Relaxed crystal structures

LiInSe2 (Pmc21), no spin, relaxed in r2SCAN:
{"group": "Pmc2_1", "cell": {"a": 4.158, "b": 7.371, "c": 6.868}, "sites": [["In", "2a", 0, 0.3393, 0], ["Li", "2b", 0.5, 0.8316, 0.0003], ["Se", "2a", 0, 0.3286, 0.3789], ["Se", "2b", 0.5, 0.8387, 0.3734]]}

LiInSe2 (P-4m2), relaxed in r2SCAN:
{"group": "P-4m2", "cell": {"a": 4.153, "c": 6.06}, "sites": [["In", "1a", 0, 0, 0], ["Li", "1c", 0.5, 0.5, 0.5], ["Se", "2g", 0, 0.5, 0.2594]]}

LuCuSe2 (I-42d), relaxed in r2SCAN:
{"group": "I-42d", "cell": {"a": 5.813, "c": 12.176}, "sites": [["Cu", "4a", 0, 0, 0], ["Lu", "4b", 0, 0, 0.5], ["Se", "8d", 0.2179, 0.25, 0.125]]}

CuMg2InSe4 (Pmn21), relaxed in r2SCAN:
{"group": "Pmn2_1", "cell": {"a": 8.331, "b": 7.188, "c": 6.805}, "sites": [["Cu", "2a", 0, 0.8326, 0], ["In", "2a", 0, 0.1669, 0.4981], ["Mg", "4b", 0.2499, 0.3301, -0.0022], ["Se", "2a", 0, 0.8307, 0.3571], ["Se", "2a", 0, 0.1533, 0.8814], ["Se", "4b", 0.2623, 0.3299, 0.3772]]}

LiInSe2 (C222), no spin, relaxed in r2SCAN:
{"group": "C222", "cell": {"a": 29.317, "b": 5.957, "c": 5.996}, "sites": [["In", "2a", 0, 0, 0], ["In", "4f", 0.0999, 0, 0.5], ["In", "4f", 0.7008, 0, 0.5], ["Li", "2c", 0.5, 0, 0.5], ["Li", "4e", 0.6002, 0, 0], ["Li", "4e", 0.199, 0, 0], ["Se", "8l", 0.0503, 0.2591, 0.2475], ["Se", "8l", 0.1498, 0.2532, 0.7566], ["Se", "4k", 0.25, 0.25, 0.2374]]}

LiInSe2 (P-42c), relaxed in r2SCAN:
{"group": "P-42c", "cell": {"a": 5.978, "c": 11.729}, "sites": [["In", "2e", 0, 0, 0], ["In", "2b", 0.5, 0, 0.25], ["Li", "2f", 0.5, 0.5, 0], ["Li", "2d", 0, 0.5, 0.25], ["Se", "8n", 0.2522, 0.2586, 0.1244]]}
